Relaxed structures from a DFT study of Ni on Rh's site at the antiphase boundary on (110) in RhAl (Pm-3m)

They can include metastable forms and reference structures, such as a clean host or a free molecule. Learned potentials proposed many of the starting structures, and made any amorphous part.

A guest at one site (Al66NiRh65), relaxed in r2SCAN:
132
Lattice="0 8.4251 0 -8.9361 0 0 -1.4894 0.828 23.3657" pbc="T T T"
Rh -8.933 1.666 0.92
Rh -5.955 1.666 0.919
Rh -2.976 1.666 0.92
Al -7.444 3.772 0.923
Al -4.465 3.772 0.923
Al -1.487 3.772 0.923
Rh -8.933 5.878 0.92
Rh -5.955 5.878 0.92
Rh -2.976 5.879 0.919
Al -7.444 7.984 0.924
Al -4.465 7.984 0.923
Al -1.487 7.984 0.924
Al -7.444 1.663 3.037
Al -4.466 1.664 3.036
Al -1.487 1.664 3.036
Rh -8.934 3.771 3.022
Rh -5.955 3.771 3.022
Rh -2.976 3.771 3.02
Al -7.444 5.877 3.036
Al -4.466 5.877 3.036
Al -1.487 5.877 3.036
Rh -8.934 7.983 3.022
Rh -5.955 7.984 3.021
Rh -2.976 7.984 3.021
Rh -8.935 1.66 5.122
Rh -5.956 1.66 5.122
Rh -2.977 1.662 5.12
Al -7.445 3.765 5.147
Al -4.466 3.766 5.146
Al -1.488 3.766 5.146
Rh -8.935 5.876 5.122
Rh -5.956 5.876 5.121
Rh -2.977 5.874 5.119
Al -7.445 7.98 5.149
Al -4.466 7.979 5.149
Al -1.488 7.979 5.149
Rh -8.936 3.754 7.204
Rh -5.955 3.754 7.204
Rh -2.977 3.755 7.203
Rh -8.933 7.971 7.215
Rh -5.958 7.971 7.215
Rh -2.977 7.969 7.207
Al -7.444 1.65 7.283
Al -4.468 1.648 7.283
Al -1.485 1.648 7.283
Al -7.444 5.86 7.274
Al -4.466 5.861 7.279
Al -1.487 5.861 7.278
Rh -8.925 1.595 9.333
Rh -5.961 1.595 9.334
Rh -2.975 1.576 9.312
Rh -8.924 5.78 9.313
Rh -5.962 5.78 9.313
Rh -2.975 5.788 9.31
Al -7.445 3.688 9.386
Al -4.461 3.7 9.39
Al -1.493 3.7 9.39
Al -7.445 7.917 9.391
Al -4.469 7.913 9.391
Al -1.485 7.913 9.391
Al -8.929 0.465 11.609
Al -5.956 0.464 11.609
Al -2.974 0.463 11.607
Al -8.929 4.662 11.611
Al -5.956 4.663 11.611
Al -2.974 4.671 11.609
Ni -7.445 2.568 11.687
Rh -4.491 2.585 11.694
Rh -1.463 2.585 11.695
Rh -7.445 6.796 11.691
Rh -4.467 6.795 11.689
Rh -1.486 6.795 11.689
Al -8.923 2.511 13.707
Al -5.963 2.511 13.707
Al -2.976 2.51 13.719
Al -8.934 6.724 13.718
Al -5.953 6.724 13.718
Al -2.975 6.723 13.719
Rh -7.442 4.592 13.759
Rh -4.467 4.613 13.79
Rh -1.481 4.613 13.79
Rh -4.465 8.831 13.789
Rh -1.482 8.831 13.789
Rh -7.442 8.854 13.763
Al -8.93 4.604 15.844
Al -5.955 4.604 15.844
Al -2.975 4.605 15.848
Al -8.932 8.82 15.845
Al -5.953 8.82 15.845
Al -2.975 8.819 15.848
Rh -7.442 2.498 15.867
Rh -4.464 2.498 15.875
Rh -1.485 2.498 15.875
Rh -7.442 6.713 15.861
Rh -4.465 6.71 15.873
Rh -1.484 6.71 15.873
Al -8.933 2.497 17.956
Al -5.953 2.496 17.956
Al -2.975 2.496 17.957
Rh -7.443 4.603 17.967
Rh -4.465 4.602 17.972
Rh -1.485 4.602 17.972
Al -8.932 6.709 17.956
Al -5.954 6.709 17.956
Al -2.975 6.709 17.958
Rh -7.443 8.814 17.969
Rh -4.465 8.813 17.972
Rh -1.485 8.813 17.972
Rh -7.443 2.495 20.072
Rh -4.465 2.494 20.073
Rh -1.486 2.494 20.073
Al -8.933 4.601 20.069
Al -5.954 4.601 20.069
Al -2.975 4.601 20.07
Rh -7.443 6.707 20.072
Rh -4.465 6.707 20.073
Rh -1.486 6.707 20.074
Al -8.933 8.814 20.07
Al -5.954 8.814 20.07
Al -2.975 8.814 20.07
Al -8.933 2.494 22.179
Al -5.954 2.494 22.179
Al -2.976 2.494 22.179
Rh -7.444 4.601 22.179
Rh -4.465 4.6 22.179
Rh -1.486 4.6 22.179
Al -8.933 6.707 22.179
Al -5.954 6.707 22.179
Al -2.976 6.707 22.179
Rh -7.444 8.813 22.179
Rh -4.465 8.813 22.179
Rh -1.486 8.813 22.18

A guest at one site (Al66NiRh65), relaxed in r2SCAN:
132
Lattice="0 8.4251 0 -8.9361 0 0 -1.4894 0.828 23.3657" pbc="T T T"
Rh -8.933 1.666 0.917
Rh -5.955 1.666 0.917
Rh -2.976 1.666 0.917
Al -7.444 3.772 0.922
Al -4.465 3.772 0.921
Al -1.487 3.772 0.921
Rh -8.933 5.878 0.918
Rh -5.955 5.878 0.918
Rh -2.976 5.878 0.917
Al -7.444 7.984 0.922
Al -4.465 7.984 0.922
Al -1.487 7.984 0.921
Al -7.444 1.664 3.033
Al -4.466 1.664 3.033
Al -1.487 1.664 3.033
Rh -8.934 3.771 3.019
Rh -5.955 3.771 3.019
Rh -2.976 3.771 3.018
Al -7.444 5.876 3.034
Al -4.466 5.876 3.033
Al -1.487 5.876 3.033
Rh -8.933 7.984 3.019
Rh -5.955 7.984 3.018
Rh -2.976 7.983 3.018
Rh -8.935 1.662 5.117
Rh -5.956 1.662 5.117
Rh -2.977 1.662 5.116
Al -7.445 3.767 5.145
Al -4.465 3.767 5.145
Al -1.488 3.767 5.145
Rh -8.935 5.874 5.117
Rh -5.955 5.874 5.117
Rh -2.977 5.875 5.117
Al -7.445 7.978 5.145
Al -4.466 7.979 5.145
Al -1.487 7.979 5.145
Rh -8.934 3.757 7.204
Rh -5.956 3.757 7.204
Rh -2.977 3.756 7.203
Rh -8.934 7.967 7.204
Rh -5.956 7.967 7.204
Rh -2.977 7.968 7.202
Al -7.444 1.647 7.272
Al -4.465 1.649 7.275
Al -1.486 1.648 7.275
Al -7.444 5.862 7.275
Al -4.465 5.861 7.278
Al -1.487 5.861 7.278
Rh -8.929 1.578 9.308
Rh -5.955 1.578 9.308
Rh -2.974 1.577 9.307
Rh -8.93 5.789 9.313
Rh -5.955 5.788 9.313
Rh -2.974 5.79 9.312
Al -7.445 3.697 9.382
Al -4.465 3.698 9.392
Al -1.488 3.698 9.392
Al -7.445 7.912 9.39
Al -4.466 7.912 9.388
Al -1.488 7.912 9.388
Al -8.93 0.462 11.614
Al -5.955 0.462 11.614
Al -2.974 0.464 11.607
Al -8.937 4.678 11.615
Al -5.948 4.677 11.615
Al -2.974 4.674 11.611
Rh -7.445 2.572 11.702
Rh -4.471 2.578 11.699
Rh -1.482 2.578 11.699
Rh -7.445 6.818 11.722
Rh -4.473 6.805 11.699
Rh -1.481 6.805 11.699
Al -8.927 2.502 13.725
Al -5.96 2.502 13.725
Al -2.975 2.513 13.725
Al -8.928 6.733 13.73
Al -5.959 6.733 13.73
Al -2.976 6.722 13.725
Rh -7.442 4.615 13.793
Rh -4.464 4.617 13.795
Rh -1.484 4.617 13.795
Ni -7.442 8.823 13.789
Rh -4.484 8.829 13.799
Rh -1.465 8.829 13.799
Al -8.933 4.605 15.848
Al -5.953 4.605 15.848
Al -2.975 4.605 15.849
Al -8.922 8.816 15.837
Al -5.964 8.816 15.837
Rh -7.443 2.476 15.854
Rh -4.468 2.493 15.874
Rh -1.481 2.493 15.874
Rh -7.443 6.727 15.857
Rh -4.467 6.714 15.875
Rh -1.482 6.714 15.875
Al -2.975 8.818 15.851
Al -8.932 2.494 17.958
Al -5.954 2.494 17.958
Al -2.975 2.495 17.959
Rh -7.443 4.601 17.965
Rh -4.466 4.601 17.97
Rh -1.485 4.601 17.97
Al -8.933 6.709 17.958
Al -5.954 6.709 17.958
Al -2.975 6.709 17.959
Rh -7.444 8.814 17.966
Rh -4.466 8.813 17.973
Rh -1.485 8.814 17.973
Rh -7.444 2.493 20.071
Rh -4.465 2.495 20.073
Rh -1.486 2.494 20.073
Al -8.933 4.601 20.068
Al -5.955 4.601 20.068
Al -2.976 4.601 20.069
Rh -7.444 6.708 20.072
Rh -4.465 6.706 20.073
Rh -1.486 6.706 20.073
Al -8.933 8.813 20.069
Al -5.954 8.813 20.069
Al -2.975 8.813 20.068
Al -8.933 2.494 22.178
Al -5.954 2.494 22.178
Al -2.976 2.494 22.178
Rh -7.444 4.6 22.177
Rh -4.465 4.6 22.178
Rh -1.486 4.6 22.178
Al -8.933 6.707 22.178
Al -5.954 6.707 22.178
Al -2.976 6.706 22.178
Rh -7.444 8.813 22.179
Rh -4.465 8.813 22.177
Rh -1.486 8.813 22.178

A guest at one site (Al66NiRh65), relaxed in r2SCAN:
132
Lattice="0 8.4251 0 -8.9361 0 0 -1.4894 0.828 23.3657" pbc="T T T"
Rh -8.934 1.666 0.915
Rh -5.955 1.666 0.918
Rh -2.976 1.666 0.915
Al -7.444 3.772 0.92
Al -4.465 3.772 0.92
Al -1.487 3.772 0.92
Rh -8.933 5.879 0.916
Rh -5.955 5.879 0.915
Rh -2.976 5.879 0.916
Al -7.444 7.985 0.92
Al -4.465 7.985 0.92
Al -1.487 7.984 0.92
Al -7.445 1.664 3.032
Al -4.466 1.664 3.032
Al -1.487 1.664 3.031
Rh -8.934 3.772 3.016
Rh -5.955 3.772 3.016
Rh -2.976 3.771 3.016
Al -7.445 5.877 3.032
Al -4.466 5.877 3.032
Al -1.487 5.877 3.032
Rh -8.934 7.984 3.016
Rh -5.955 7.984 3.017
Rh -2.976 7.984 3.016
Rh -8.935 1.662 5.115
Rh -5.956 1.662 5.115
Rh -2.977 1.662 5.114
Al -7.445 3.767 5.144
Al -4.466 3.767 5.144
Al -1.487 3.767 5.144
Rh -8.935 5.875 5.115
Rh -5.956 5.874 5.115
Rh -2.977 5.875 5.114
Al -7.445 7.979 5.143
Al -4.466 7.979 5.143
Al -1.488 7.979 5.143
Rh -8.934 3.756 7.202
Rh -5.956 3.756 7.202
Rh -2.977 3.756 7.201
Rh -8.935 7.969 7.201
Rh -5.955 7.969 7.201
Rh -2.977 7.969 7.201
Al -7.444 1.649 7.272
Al -4.466 1.649 7.273
Al -1.487 1.649 7.273
Al -7.444 5.861 7.272
Al -4.465 5.861 7.273
Al -1.487 5.861 7.274
Rh -8.932 1.576 9.307
Rh -5.954 1.575 9.307
Rh -2.975 1.575 9.306
Rh -8.932 5.789 9.306
Rh -5.953 5.789 9.306
Rh -2.975 5.789 9.308
Al -7.445 3.697 9.391
Al -4.466 3.698 9.39
Al -1.489 3.698 9.389
Al -7.445 7.91 9.386
Al -4.466 7.91 9.39
Al -1.488 7.91 9.391
Al -8.935 0.463 11.612
Al -5.95 0.463 11.612
Al -2.974 0.462 11.612
Al -8.934 4.673 11.61
Al -5.95 4.673 11.61
Al -2.974 4.674 11.613
Rh -7.445 2.583 11.705
Rh -4.467 2.584 11.696
Rh -1.486 2.584 11.696
Rh -7.445 6.798 11.696
Rh -4.469 6.797 11.7
Rh -1.484 6.797 11.7
Al -8.927 2.511 13.738
Al -5.96 2.511 13.738
Al -2.975 2.512 13.725
Al -8.933 6.725 13.73
Al -5.954 6.725 13.73
Al -2.975 6.723 13.729
Rh -7.442 4.607 13.811
Rh -4.468 4.611 13.803
Rh -1.48 4.611 13.803
Rh -7.442 8.842 13.813
Rh -4.467 8.834 13.803
Rh -1.482 8.834 13.803
Ni -7.443 2.493 15.87
Rh -4.482 2.498 15.882
Rh -1.467 2.498 15.881
Al -8.924 4.592 15.854
Al -5.962 4.592 15.854
Al -2.975 4.608 15.853
Rh -7.442 6.709 15.881
Rh -4.466 6.71 15.881
Rh -1.482 6.71 15.881
Al -8.923 8.832 15.854
Al -5.963 8.832 15.854
Al -2.975 8.816 15.854
Al -8.921 2.495 17.943
Al -5.965 2.495 17.943
Al -2.975 2.496 17.96
Rh -7.443 4.586 17.959
Rh -4.468 4.596 17.972
Rh -1.482 4.596 17.972
Al -8.932 6.708 17.959
Al -5.954 6.708 17.959
Al -2.975 6.708 17.957
Rh -7.443 8.827 17.96
Rh -4.468 8.818 17.972
Rh -1.482 8.818 17.971
Rh -7.444 2.494 20.065
Rh -4.467 2.494 20.072
Rh -1.484 2.494 20.072
Al -8.932 4.6 20.069
Al -5.955 4.6 20.069
Al -2.975 4.599 20.068
Rh -7.443 6.707 20.073
Rh -4.465 6.706 20.069
Rh -1.486 6.706 20.069
Al -8.932 8.814 20.069
Al -5.955 8.814 20.069
Al -2.975 8.815 20.067
Al -8.933 2.494 22.176
Al -5.954 2.494 22.176
Al -2.976 2.494 22.175
Rh -7.444 4.597 22.177
Rh -4.465 4.601 22.176
Rh -1.486 4.601 22.176
Al -8.933 6.707 22.177
Al -5.955 6.707 22.177
Al -2.976 6.706 22.177
Rh -7.444 8.816 22.177
Rh -4.465 8.812 22.176
Rh -1.487 8.812 22.176

A guest at one site (Al66NiRh65), relaxed in r2SCAN:
132
Lattice="0 8.4251 0 -8.9361 0 0 -1.4894 0.828 23.3657" pbc="T T T"
Rh -8.931 1.666 0.911
Rh -5.955 1.666 0.906
Rh -2.979 1.666 0.911
Al -7.443 3.772 0.918
Al -4.467 3.771 0.918
Al -1.487 3.769 0.915
Rh -8.934 5.879 0.912
Rh -5.955 5.878 0.925
Rh -2.975 5.879 0.912
Al -7.443 7.985 0.918
Al -4.467 7.985 0.918
Al -1.487 7.987 0.915
Al -7.445 1.664 3.027
Al -4.466 1.664 3.027
Al -1.487 1.664 3.024
Rh -8.934 3.772 3.013
Rh -5.955 3.767 3.016
Rh -2.976 3.772 3.012
Al -7.444 5.877 3.03
Al -4.466 5.877 3.03
Al -1.487 5.877 3.029
Rh -8.934 7.984 3.013
Rh -5.955 7.989 3.016
Rh -2.976 7.984 3.012
Rh -8.935 1.662 5.11
Rh -5.956 1.662 5.114
Rh -2.977 1.662 5.11
Al -7.445 3.766 5.141
Al -4.466 3.766 5.141
Al -1.487 3.767 5.14
Rh -8.935 5.875 5.112
Rh -5.956 5.875 5.112
Rh -2.977 5.875 5.112
Al -7.445 7.98 5.141
Al -4.466 7.98 5.141
Al -1.487 7.98 5.14
Rh -8.935 3.756 7.198
Rh -5.956 3.756 7.198
Rh -2.977 3.756 7.198
Rh -8.935 7.969 7.198
Rh -5.956 7.969 7.198
Rh -2.977 7.969 7.198
Al -7.444 1.649 7.27
Al -4.465 1.649 7.27
Al -1.487 1.649 7.27
Al -7.444 5.862 7.271
Al -4.465 5.861 7.27
Al -1.487 5.862 7.27
Rh -8.932 1.576 9.303
Rh -5.953 1.575 9.304
Rh -2.975 1.576 9.304
Rh -8.933 5.788 9.304
Rh -5.953 5.788 9.304
Rh -2.975 5.788 9.303
Al -7.445 3.698 9.387
Al -4.466 3.698 9.388
Al -1.488 3.698 9.388
Al -7.445 7.911 9.387
Al -4.466 7.91 9.388
Al -1.488 7.911 9.388
Al -8.932 0.463 11.61
Al -5.953 0.463 11.61
Al -2.974 0.462 11.611
Al -8.932 4.674 11.61
Al -5.953 4.674 11.61
Al -2.974 4.675 11.611
Rh -7.445 2.584 11.693
Rh -4.465 2.584 11.695
Rh -1.488 2.584 11.696
Rh -7.444 6.797 11.693
Rh -4.466 6.797 11.694
Rh -1.487 6.797 11.694
Al -8.933 2.511 13.729
Al -5.954 2.511 13.729
Al -2.975 2.511 13.732
Al -8.933 6.723 13.726
Al -5.954 6.723 13.727
Al -2.975 6.724 13.728
Rh -7.442 4.613 13.797
Rh -4.463 4.617 13.8
Rh -1.486 4.617 13.8
Rh -7.443 8.832 13.797
Rh -4.463 8.828 13.8
Rh -1.485 8.828 13.8
Rh -7.442 2.497 15.892
Rh -4.466 2.498 15.888
Rh -1.482 2.497 15.888
Al -8.932 4.605 15.855
Al -5.954 4.605 15.855
Al -2.975 4.603 15.859
Rh -7.442 6.711 15.876
Rh -4.463 6.71 15.887
Rh -1.486 6.71 15.887
Al -8.932 8.819 15.856
Al -5.954 8.819 15.856
Al -2.975 8.82 15.859
Al -8.917 2.496 17.987
Al -5.97 2.495 17.988
Al -2.975 2.495 17.967
Rh -7.443 4.598 17.985
Rh -4.468 4.598 17.984
Rh -1.482 4.598 17.984
Al -8.931 6.708 17.964
Al -5.955 6.708 17.964
Al -2.975 6.708 17.969
Rh -7.443 8.817 17.986
Rh -4.468 8.816 17.984
Rh -1.482 8.816 17.984
Ni -7.444 2.493 20.07
Rh -4.478 2.494 20.077
Rh -1.473 2.494 20.077
Al -8.917 4.579 20.072
Al -5.97 4.579 20.072
Al -2.976 4.602 20.073
Rh -7.444 6.706 20.076
Rh -4.47 6.706 20.077
Rh -1.481 6.706 20.077
Al -8.916 8.835 20.073
Al -5.971 8.835 20.073
Al -2.975 8.812 20.073
Al -8.916 2.494 22.152
Al -5.972 2.494 22.152
Al -2.976 2.494 22.175
Rh -7.444 4.596 22.172
Rh -4.469 4.597 22.175
Rh -1.483 4.597 22.175
Al -8.931 6.706 22.178
Al -5.956 6.706 22.178
Al -2.976 6.706 22.173
Rh -7.444 8.816 22.173
Rh -4.469 8.816 22.175
Rh -1.483 8.816 22.175

A guest at one site (Al66NiRh65), relaxed in r2SCAN:
132
Lattice="0 8.4251 0 -8.9361 0 0 -1.4894 0.828 23.3657" pbc="T T T"
Rh -8.93 1.663 0.912
Rh -5.955 1.664 0.911
Rh -2.98 1.663 0.912
Al -7.442 3.772 0.921
Al -4.467 3.772 0.92
Al -1.486 3.772 0.915
Rh -8.93 5.881 0.912
Rh -5.955 5.881 0.911
Rh -2.98 5.881 0.912
Al -7.426 7.984 0.894
Al -4.483 7.984 0.894
Al -1.487 7.984 0.916
Al -7.444 1.664 3.029
Al -4.467 1.664 3.029
Al -1.487 1.662 3.025
Rh -8.935 3.772 3.011
Rh -5.955 3.771 3.024
Rh -2.975 3.772 3.011
Al -7.443 5.877 3.029
Al -4.467 5.877 3.029
Al -1.487 5.879 3.025
Rh -8.931 7.984 3.009
Rh -5.955 7.984 3.006
Rh -2.979 7.984 3.009
Rh -8.935 1.663 5.11
Rh -5.956 1.658 5.113
Rh -2.977 1.663 5.109
Al -7.444 3.767 5.141
Al -4.466 3.767 5.141
Al -1.487 3.767 5.139
Rh -8.935 5.875 5.109
Rh -5.956 5.879 5.113
Rh -2.977 5.875 5.109
Al -7.445 7.979 5.138
Al -4.466 7.979 5.137
Al -1.487 7.979 5.134
Rh -8.935 3.756 7.197
Rh -5.956 3.756 7.197
Rh -2.977 3.756 7.197
Rh -8.935 7.969 7.195
Rh -5.955 7.969 7.198
Rh -2.976 7.969 7.195
Al -7.444 1.648 7.269
Al -4.465 1.648 7.269
Al -1.487 1.649 7.268
Al -7.444 5.862 7.269
Al -4.465 5.862 7.269
Al -1.487 5.862 7.268
Rh -8.932 1.575 9.302
Rh -5.953 1.576 9.302
Rh -2.975 1.576 9.302
Rh -8.932 5.788 9.302
Rh -5.953 5.788 9.302
Rh -2.974 5.788 9.302
Al -7.445 3.698 9.386
Al -4.466 3.698 9.386
Al -1.487 3.698 9.386
Al -7.445 7.91 9.386
Al -4.466 7.91 9.386
Al -1.488 7.91 9.385
Al -8.932 0.462 11.609
Al -5.953 0.462 11.609
Al -2.975 0.462 11.609
Al -8.932 4.675 11.608
Al -5.953 4.674 11.609
Al -2.975 4.675 11.608
Rh -7.445 2.585 11.692
Rh -4.466 2.584 11.693
Rh -1.488 2.584 11.693
Rh -7.445 6.797 11.692
Rh -4.466 6.797 11.693
Rh -1.488 6.797 11.693
Al -8.933 2.511 13.726
Al -5.954 2.51 13.726
Al -2.975 2.511 13.727
Al -8.933 6.724 13.726
Al -5.954 6.724 13.726
Al -2.976 6.724 13.727
Rh -7.442 4.616 13.797
Rh -4.464 4.616 13.798
Rh -1.485 4.616 13.798
Rh -7.443 8.829 13.796
Rh -4.463 8.829 13.799
Rh -1.486 8.829 13.799
Rh -7.442 2.493 15.882
Rh -4.463 2.498 15.885
Rh -1.485 2.498 15.885
Al -8.932 4.606 15.854
Al -5.954 4.606 15.854
Al -2.975 4.606 15.855
Rh -7.443 6.714 15.881
Rh -4.463 6.71 15.885
Rh -1.485 6.71 15.885
Al -8.932 8.818 15.857
Al -5.953 8.818 15.857
Al -2.975 8.818 15.86
Al -8.931 2.495 17.966
Al -5.955 2.495 17.966
Al -2.975 2.493 17.97
Rh -7.443 4.601 17.97
Rh -4.464 4.601 17.983
Rh -1.487 4.601 17.983
Al -8.932 6.709 17.966
Al -5.955 6.708 17.966
Al -2.975 6.711 17.969
Rh -7.443 8.813 17.989
Rh -4.467 8.813 17.985
Rh -1.483 8.813 17.985
Rh -7.443 2.492 20.083
Rh -4.469 2.491 20.082
Rh -1.482 2.491 20.082
Al -8.931 4.601 20.074
Al -5.956 4.601 20.074
Al -2.976 4.6 20.08
Rh -7.443 6.709 20.084
Rh -4.468 6.709 20.083
Rh -1.482 6.709 20.082
Al -8.915 8.813 20.1
Al -5.972 8.813 20.1
Al -2.976 8.813 20.078
Al -8.916 2.471 22.18
Al -5.972 2.471 22.18
Al -2.976 2.495 22.18
Rh -7.444 4.6 22.18
Rh -4.47 4.6 22.18
Rh -1.481 4.6 22.18
Al -8.916 6.729 22.18
Al -5.972 6.729 22.18
Al -2.976 6.705 22.18
Ni -7.444 8.813 22.18
Rh -4.477 8.813 22.18
Rh -1.474 8.813 22.18
